Relaxed structures from a DFT study of the reaction EtSH → SEt* + H* (dissociative adsorption) on bare Ru(0001)

They can include metastable forms and reference structures, such as a clean host or a free molecule. Learned potentials proposed many of the starting structures, and made any amorphous part.

A slab (C2H6Ru64S), relaxed in r2SCAN+rVV10 with the first 32 atoms held:
73
Lattice="10.788 0 0 -5.394 9.3427 0 0 0 25" pbc="T T F"
Ru 0 1.557 6
Ru 2.697 1.557 6
Ru 5.394 1.557 6
Ru 8.091 1.557 6
Ru -1.348 3.893 6
Ru 1.349 3.893 6
Ru 4.046 3.893 6
Ru 6.743 3.893 6
Ru -2.697 6.229 6
Ru 0 6.229 6
Ru 2.697 6.229 6
Ru 5.394 6.229 6
Ru -4.045 8.564 6
Ru -1.348 8.564 6
Ru 1.349 8.564 6
Ru 4.046 8.564 6
Ru 1.349 0.779 8.126
Ru 4.045 0.779 8.126
Ru 6.743 0.779 8.126
Ru 9.44 0.779 8.126
Ru 0 3.114 8.126
Ru 2.697 3.114 8.126
Ru 5.394 3.114 8.126
Ru 8.091 3.114 8.126
Ru -1.348 5.45 8.126
Ru 1.349 5.45 8.126
Ru 4.046 5.45 8.126
Ru 6.743 5.45 8.126
Ru -2.697 7.786 8.126
Ru 0 7.786 8.126
Ru 2.697 7.786 8.126
Ru 5.394 7.786 8.126
Ru -2.698 6.23 10.249
Ru -0.005 6.229 10.246
Ru 2.699 6.229 10.245
Ru 5.391 6.231 10.249
Ru -1.36 8.566 10.249
Ru 1.346 8.565 10.248
Ru 4.055 8.565 10.247
Ru -0.004 1.561 10.255
Ru 2.698 1.559 10.255
Ru 5.39 1.554 10.253
Ru 8.091 1.555 10.253
Ru -1.351 3.896 10.254
Ru 1.346 3.89 10.255
Ru 4.043 3.897 10.253
Ru 6.74 3.896 10.251
Ru -4.047 8.562 10.261
Ru 1.346 0.78 12.304
Ru 4.029 0.792 12.299
Ru 6.741 0.84 12.299
Ru 9.448 0.793 12.3
Ru -0.008 3.118 12.305
Ru 2.698 3.119 12.303
Ru 5.389 3.117 12.3
Ru 8.088 3.117 12.299
Ru -1.36 5.44 12.302
Ru 1.345 5.396 12.287
Ru 4.051 5.439 12.302
Ru 6.738 5.454 12.306
Ru -2.716 7.783 12.303
Ru 5.405 7.783 12.302
Ru -0.018 7.796 12.367
Ru 2.706 7.795 12.363
S 1.356 7.781 14.226
H 6.595 0.671 14.963
H 1.397 6.735 15.099
H 8.975 0.007 15.393
C 1.447 9.095 15.509
C 2.815 9.153 16.148
H 0.639 8.885 16.213
H 3.062 8.218 16.655
H 8.235 0.616 16.884

A slab (C2H6Ru64S), relaxed in r2SCAN+rVV10 with the first 32 atoms held:
73
Lattice="10.788 0 0 -5.394 9.3427 0 0 0 25" pbc="T T F"
Ru 0 1.557 6
Ru 2.697 1.557 6
Ru 5.394 1.557 6
Ru 8.091 1.557 6
Ru -1.348 3.893 6
Ru 1.349 3.893 6
Ru 4.046 3.893 6
Ru 6.743 3.893 6
Ru -2.697 6.229 6
Ru 0 6.229 6
Ru 2.697 6.229 6
Ru 5.394 6.229 6
Ru -4.045 8.564 6
Ru -1.348 8.564 6
Ru 1.349 8.564 6
Ru 4.046 8.564 6
Ru 1.349 0.779 8.126
Ru 4.045 0.779 8.126
Ru 6.743 0.779 8.126
Ru 9.44 0.779 8.126
Ru 0 3.114 8.126
Ru 2.697 3.114 8.126
Ru 5.394 3.114 8.126
Ru 8.091 3.114 8.126
Ru -1.348 5.45 8.126
Ru 1.349 5.45 8.126
Ru 4.046 5.45 8.126
Ru 6.743 5.45 8.126
Ru -2.697 7.786 8.126
Ru 0 7.786 8.126
Ru 2.697 7.786 8.126
Ru 5.394 7.786 8.126
Ru 6.74 3.895 10.248
Ru -2.697 6.231 10.248
Ru -0.005 6.229 10.245
Ru 2.698 6.231 10.245
Ru 5.39 6.231 10.248
Ru -1.359 8.564 10.249
Ru 4.053 8.564 10.246
Ru -0.005 1.559 10.254
Ru 2.698 1.558 10.255
Ru 5.392 1.554 10.255
Ru 8.091 1.554 10.256
Ru -1.352 3.896 10.253
Ru 1.346 3.888 10.254
Ru 4.044 3.896 10.253
Ru -4.047 8.561 10.26
Ru 1.346 8.567 10.259
Ru 1.346 0.781 12.303
Ru 4.025 0.789 12.296
Ru 6.743 0.838 12.315
Ru 9.452 0.789 12.299
Ru -0.009 3.114 12.303
Ru 2.7 3.115 12.303
Ru 5.385 3.127 12.295
Ru 8.093 3.124 12.294
Ru -1.364 5.438 12.301
Ru 1.346 5.388 12.284
Ru 4.056 5.437 12.301
Ru 6.738 5.452 12.305
Ru -2.715 7.783 12.303
Ru 5.403 7.782 12.301
Ru -0.017 7.793 12.374
Ru 2.704 7.796 12.37
S 1.353 7.596 14.229
H 7.178 1.141 14.689
H 1.389 6.422 14.919
H 5.466 0.871 15.111
C 6.493 0.741 15.457
C 1.407 8.645 15.763
H 2.413 8.504 16.161
H 6.642 1.359 16.345
H 0.676 8.195 16.437

A slab (C2H6Ru64S), relaxed in r2SCAN+rVV10 with the first 32 atoms held:
73
Lattice="10.788 0 0 -5.394 9.3427 0 0 0 25" pbc="T T F"
Ru 0 1.557 6
Ru 2.697 1.557 6
Ru 5.394 1.557 6
Ru 8.091 1.557 6
Ru -1.348 3.893 6
Ru 1.349 3.893 6
Ru 4.046 3.893 6
Ru 6.743 3.893 6
Ru -2.697 6.229 6
Ru 0 6.229 6
Ru 2.697 6.229 6
Ru 5.394 6.229 6
Ru -4.045 8.564 6
Ru -1.348 8.564 6
Ru 1.349 8.564 6
Ru 4.046 8.564 6
Ru 1.349 0.779 8.126
Ru 4.045 0.779 8.126
Ru 6.743 0.779 8.126
Ru 9.44 0.779 8.126
Ru 0 3.114 8.126
Ru 2.697 3.114 8.126
Ru 5.394 3.114 8.126
Ru 8.091 3.114 8.126
Ru -1.348 5.45 8.126
Ru 1.349 5.45 8.126
Ru 4.046 5.45 8.126
Ru 6.743 5.45 8.126
Ru -2.697 7.786 8.126
Ru 0 7.786 8.126
Ru 2.697 7.786 8.126
Ru 5.394 7.786 8.126
Ru 2.695 1.555 10.248
Ru -2.699 6.225 10.246
Ru -0.004 6.231 10.248
Ru 5.393 6.232 10.248
Ru -1.349 8.567 10.246
Ru -0.001 1.559 10.26
Ru 5.39 1.56 10.257
Ru 8.09 1.559 10.252
Ru -1.35 3.894 10.259
Ru 1.347 3.895 10.251
Ru 4.042 3.894 10.252
Ru 6.738 3.894 10.255
Ru 2.693 6.227 10.254
Ru -4.048 8.563 10.256
Ru 1.344 8.564 10.258
Ru 4.043 8.565 10.256
Ru 1.331 0.804 12.301
Ru 4.06 0.801 12.296
Ru 6.735 0.778 12.304
Ru 9.435 0.782 12.302
Ru 0.001 3.119 12.303
Ru 2.691 3.113 12.306
Ru 5.39 3.117 12.304
Ru 8.083 3.113 12.302
Ru -1.341 5.432 12.303
Ru 6.723 5.432 12.296
Ru 1.344 5.454 12.304
Ru 4.047 5.455 12.305
Ru 0.022 7.796 12.298
Ru 2.692 7.783 12.305
Ru 5.358 7.785 12.298
Ru -2.706 7.789 12.374
H -1.355 5.418 14.627
S -2.937 8.044 14.696
H 7.034 5.9 15.239
H -1.753 8.494 15.175
C -1.628 5.728 15.649
C -2.934 6.481 15.672
H -0.803 6.328 16.038
H -1.708 4.813 16.241
H -3.218 6.773 16.686

A slab (C2H6Ru64S), relaxed in r2SCAN+rVV10 with the first 32 atoms held:
73
Lattice="10.788 0 0 -5.394 9.3427 0 0 0 25" pbc="T T F"
Ru 0 1.557 6
Ru 2.697 1.557 6
Ru 5.394 1.557 6
Ru 8.091 1.557 6
Ru -1.348 3.893 6
Ru 1.348 3.893 6
Ru 4.045 3.893 6
Ru 6.743 3.893 6
Ru -2.697 6.228 6
Ru 0 6.228 6
Ru 2.697 6.228 6
Ru 5.394 6.228 6
Ru -4.045 8.564 6
Ru -1.348 8.564 6
Ru 1.348 8.564 6
Ru 4.045 8.564 6
Ru 1.348 0.779 8.126
Ru 4.045 0.779 8.126
Ru 6.743 0.779 8.126
Ru 9.44 0.779 8.126
Ru 0 3.114 8.126
Ru 2.697 3.114 8.126
Ru 5.394 3.114 8.126
Ru 8.091 3.114 8.126
Ru -1.348 5.45 8.126
Ru 1.348 5.45 8.126
Ru 4.045 5.45 8.126
Ru 6.743 5.45 8.126
Ru -2.697 7.786 8.126
Ru 0 7.786 8.126
Ru 2.697 7.786 8.126
Ru 5.394 7.786 8.126
Ru 8.089 1.557 10.249
Ru -1.349 3.895 10.248
Ru 1.341 3.884 10.246
Ru -0.005 6.227 10.245
Ru 2.694 6.231 10.249
Ru 1.348 8.569 10.247
Ru 4.048 8.574 10.249
Ru -0.006 1.56 10.261
Ru 2.697 1.56 10.255
Ru 5.394 1.557 10.254
Ru 4.039 3.896 10.253
Ru 6.742 3.893 10.251
Ru -2.697 6.229 10.254
Ru 5.389 6.234 10.252
Ru -4.048 8.563 10.255
Ru -1.353 8.567 10.255
Ru 1.345 0.782 12.304
Ru 4.047 0.784 12.304
Ru 6.731 0.795 12.303
Ru 9.439 0.796 12.303
Ru -0.013 3.107 12.302
Ru 2.699 3.099 12.299
Ru 5.392 3.115 12.301
Ru 8.089 3.115 12.305
Ru 4.094 5.421 12.298
Ru -1.368 5.452 12.302
Ru 6.74 5.454 12.3
Ru -2.7 7.782 12.304
Ru -0.051 7.815 12.286
Ru 5.409 7.793 12.299
Ru 1.342 5.437 12.362
Ru 2.709 7.797 12.369
S 2.021 6.605 14.227
H 4.042 5.612 14.921
H 1.107 7.082 15.119
H 2.293 3.877 15.361
C 3.132 5.855 15.485
C 2.507 4.634 16.12
H 3.368 6.652 16.194
H 1.576 4.88 16.634
H 3.198 4.205 16.849

A slab (C2H6Ru64S), relaxed in r2SCAN+rVV10 with the first 32 atoms held:
73
Lattice="10.788 0 0 -5.394 9.3427 0 0 0 25" pbc="T T F"
Ru 0 1.557 6
Ru 2.697 1.557 6
Ru 5.394 1.557 6
Ru 8.091 1.557 6
Ru -1.348 3.893 6
Ru 1.349 3.893 6
Ru 4.046 3.893 6
Ru 6.743 3.893 6
Ru -2.697 6.229 6
Ru 0 6.229 6
Ru 2.697 6.229 6
Ru 5.394 6.229 6
Ru -4.045 8.564 6
Ru -1.348 8.564 6
Ru 1.349 8.564 6
Ru 4.046 8.564 6
Ru 1.349 0.779 8.126
Ru 4.045 0.779 8.126
Ru 6.743 0.779 8.126
Ru 9.44 0.779 8.126
Ru 0 3.114 8.126
Ru 2.697 3.114 8.126
Ru 5.394 3.114 8.126
Ru 8.091 3.114 8.126
Ru -1.348 5.45 8.126
Ru 1.349 5.45 8.126
Ru 4.046 5.45 8.126
Ru 6.743 5.45 8.126
Ru -2.697 7.786 8.126
Ru 0 7.786 8.126
Ru 2.697 7.786 8.126
Ru 5.394 7.786 8.126
Ru 5.391 1.557 10.248
Ru 4.042 3.893 10.248
Ru 0.001 6.23 10.222
Ru -0.003 1.552 10.251
Ru 2.695 1.558 10.255
Ru 8.087 1.556 10.251
Ru -1.357 3.897 10.262
Ru 1.35 3.895 10.252
Ru 6.741 3.894 10.252
Ru -2.701 6.224 10.26
Ru 2.699 6.225 10.253
Ru 5.39 6.23 10.25
Ru -4.053 8.568 10.252
Ru -1.348 8.568 10.255
Ru 1.344 8.57 10.257
Ru 4.051 8.571 10.257
Ru 1.351 0.785 12.3
Ru 4.038 0.789 12.301
Ru 6.739 0.791 12.3
Ru 9.433 0.79 12.3
Ru 0.007 3.064 12.297
Ru 2.698 3.111 12.301
Ru 5.381 3.111 12.302
Ru 8.077 3.089 12.32
Ru 1.404 5.418 12.348
Ru 4.048 5.446 12.299
Ru 6.711 5.459 12.319
Ru -2.74 7.823 12.296
Ru 2.734 7.811 12.294
Ru 5.396 7.779 12.301
Ru -0.002 7.856 12.349
Ru -1.385 5.432 12.392
H -2.69 4.675 13.41
S 0.049 6.25 13.975
H -0.86 3.982 15.616
H 0.906 4.036 15.722
C -0.045 5.972 15.789
C -0.017 4.49 16.088
H -0.971 6.458 16.101
H 0.808 6.511 16.205
H -0.079 4.332 17.167

A slab (C2H6Ru64S), relaxed in r2SCAN+rVV10 with the first 32 atoms held:
73
Lattice="10.788 0 0 -5.394 9.3427 0 0 0 25" pbc="T T F"
Ru 0 1.557 6
Ru 2.697 1.557 6
Ru 5.394 1.557 6
Ru 8.091 1.557 6
Ru -1.348 3.893 6
Ru 1.349 3.893 6
Ru 4.046 3.893 6
Ru 6.743 3.893 6
Ru -2.697 6.229 6
Ru 0 6.229 6
Ru 2.697 6.229 6
Ru 5.394 6.229 6
Ru -4.045 8.564 6
Ru -1.348 8.564 6
Ru 1.349 8.564 6
Ru 4.046 8.564 6
Ru 1.349 0.779 8.126
Ru 4.045 0.779 8.126
Ru 6.743 0.779 8.126
Ru 9.44 0.779 8.126
Ru 0 3.114 8.126
Ru 2.697 3.114 8.126
Ru 5.394 3.114 8.126
Ru 8.091 3.114 8.126
Ru -1.348 5.45 8.126
Ru 1.349 5.45 8.126
Ru 4.046 5.45 8.126
Ru 6.743 5.45 8.126
Ru -2.697 7.786 8.126
Ru 0 7.786 8.126
Ru 2.697 7.786 8.126
Ru 5.394 7.786 8.126
Ru 5.391 1.558 10.248
Ru 8.088 1.557 10.249
Ru 1.35 3.894 10.25
Ru 4.042 3.894 10.248
Ru 0 6.23 10.222
Ru 5.39 6.23 10.249
Ru -0.003 1.551 10.251
Ru 2.695 1.559 10.255
Ru -1.357 3.898 10.265
Ru 6.741 3.894 10.253
Ru -2.698 6.223 10.265
Ru 2.699 6.226 10.256
Ru -4.053 8.568 10.252
Ru -1.35 8.569 10.251
Ru 1.345 8.571 10.255
Ru 4.051 8.57 10.255
Ru 1.352 0.786 12.3
Ru 4.04 0.786 12.301
Ru 6.738 0.791 12.3
Ru 9.433 0.79 12.3
Ru 0.007 3.064 12.295
Ru 2.696 3.113 12.301
Ru 5.38 3.11 12.302
Ru 8.076 3.088 12.321
Ru 1.405 5.419 12.347
Ru 4.05 5.446 12.299
Ru 6.709 5.458 12.321
Ru -2.74 7.823 12.296
Ru 2.733 7.811 12.297
Ru 5.397 7.78 12.3
Ru -0.001 7.858 12.345
Ru -1.384 5.433 12.401
H 8.087 4.671 13.406
S 0.064 6.272 13.971
C 0.213 6.341 15.799
H 2.363 6.514 15.781
H 1.511 8.065 15.788
H 0.18 5.301 16.131
H -0.683 6.863 16.141
C 1.497 7.046 16.179
H 1.585 7.09 17.267

A slab (C2H6Ru64S), relaxed in r2SCAN+rVV10 with the first 32 atoms held:
73
Lattice="10.788 0 0 -5.394 9.3427 0 0 0 25" pbc="T T F"
Ru 0 1.557 6
Ru 2.697 1.557 6
Ru 5.394 1.557 6
Ru 8.091 1.557 6
Ru -1.348 3.893 6
Ru 1.349 3.893 6
Ru 4.046 3.893 6
Ru 6.743 3.893 6
Ru -2.697 6.229 6
Ru 0 6.229 6
Ru 2.697 6.229 6
Ru 5.394 6.229 6
Ru -4.045 8.564 6
Ru -1.348 8.564 6
Ru 1.349 8.564 6
Ru 4.046 8.564 6
Ru 1.349 0.779 8.126
Ru 4.045 0.779 8.126
Ru 6.743 0.779 8.126
Ru 9.44 0.779 8.126
Ru 0 3.114 8.126
Ru 2.697 3.114 8.126
Ru 5.394 3.114 8.126
Ru 8.091 3.114 8.126
Ru -1.348 5.45 8.126
Ru 1.349 5.45 8.126
Ru 4.046 5.45 8.126
Ru 6.743 5.45 8.126
Ru -2.697 7.786 8.126
Ru 0 7.786 8.126
Ru 2.697 7.786 8.126
Ru 5.394 7.786 8.126
Ru 2.695 1.556 10.249
Ru 5.393 1.558 10.247
Ru 6.741 3.893 10.248
Ru -0.004 6.23 10.222
Ru 5.394 6.231 10.25
Ru -0.002 1.551 10.252
Ru 8.087 1.559 10.256
Ru -1.354 3.895 10.254
Ru 1.353 3.896 10.259
Ru 4.042 3.894 10.252
Ru -2.701 6.225 10.258
Ru 2.695 6.222 10.262
Ru -4.055 8.568 10.257
Ru -1.35 8.57 10.252
Ru 1.345 8.569 10.251
Ru 4.049 8.568 10.252
Ru 1.349 0.789 12.3
Ru 4.044 0.79 12.298
Ru 6.739 0.786 12.301
Ru 9.43 0.784 12.3
Ru -0.013 3.064 12.296
Ru 2.701 3.09 12.32
Ru 5.4 3.11 12.302
Ru 8.082 3.11 12.301
Ru 6.727 5.446 12.299
Ru 4.07 5.457 12.32
Ru -2.738 7.81 12.296
Ru 2.733 7.822 12.296
Ru 5.385 7.78 12.301
Ru -0.003 7.857 12.343
Ru -1.411 5.417 12.352
Ru 1.377 5.435 12.395
H 2.697 4.675 13.405
S -0.05 6.276 13.974
H 2.342 6.518 15.678
H 1.525 8.086 15.686
C 0.19 6.391 15.793
C 1.503 7.076 16.1
H 0.143 5.363 16.158
H -0.676 6.946 16.155
H 1.639 7.143 17.182

A slab (C2H6Ru64S), relaxed in r2SCAN+rVV10 with the first 32 atoms held:
73
Lattice="10.788 0 0 -5.394 9.3427 0 0 0 25" pbc="T T F"
Ru 0 1.557 6
Ru 2.697 1.557 6
Ru 5.394 1.557 6
Ru 8.091 1.557 6
Ru -1.348 3.893 6
Ru 1.348 3.893 6
Ru 4.045 3.893 6
Ru 6.743 3.893 6
Ru -2.697 6.228 6
Ru 0 6.228 6
Ru 2.697 6.228 6
Ru 5.394 6.228 6
Ru -4.045 8.564 6
Ru -1.348 8.564 6
Ru 1.348 8.564 6
Ru 4.045 8.564 6
Ru 1.348 0.779 8.126
Ru 4.045 0.779 8.126
Ru 6.743 0.779 8.126
Ru 9.44 0.779 8.126
Ru 0 3.114 8.126
Ru 2.697 3.114 8.126
Ru 5.394 3.114 8.126
Ru 8.091 3.114 8.126
Ru -1.348 5.45 8.126
Ru 1.348 5.45 8.126
Ru 4.045 5.45 8.126
Ru 6.743 5.45 8.126
Ru -2.697 7.786 8.126
Ru 0 7.786 8.126
Ru 2.697 7.786 8.126
Ru 5.394 7.786 8.126
Ru 8.094 1.557 10.244
Ru 4.044 3.896 10.249
Ru 0.008 6.229 10.245
Ru 5.388 6.232 10.246
Ru -1.349 8.566 10.224
Ru -0.009 1.561 10.254
Ru 2.696 1.563 10.251
Ru 5.389 1.563 10.253
Ru -1.352 3.89 10.26
Ru 1.347 3.895 10.256
Ru 6.739 3.898 10.263
Ru -2.703 6.231 10.261
Ru 2.695 6.229 10.255
Ru -4.051 8.562 10.253
Ru 1.349 8.562 10.256
Ru 4.044 8.565 10.259
Ru 1.305 0.803 12.292
Ru 4.045 0.843 12.345
Ru 6.775 0.805 12.294
Ru 9.437 0.776 12.301
Ru 0.016 3.115 12.303
Ru 2.693 3.12 12.3
Ru 5.381 3.118 12.302
Ru 8.081 3.101 12.324
Ru -1.337 5.412 12.312
Ru 1.346 5.446 12.303
Ru 4.042 5.449 12.305
Ru 6.716 5.452 12.324
Ru -2.748 7.772 12.342
Ru 0.045 7.759 12.344
Ru 2.701 7.787 12.304
Ru 5.386 7.786 12.302
H 8.094 4.653 13.39
S -1.336 8.58 13.971
H 5.617 1.072 15.675
H 1.055 8.852 15.665
C -1.094 8.708 15.79
C 5.608 0.062 16.09
H -1.128 7.68 16.153
H -1.965 9.254 16.156
H 5.748 0.13 17.171
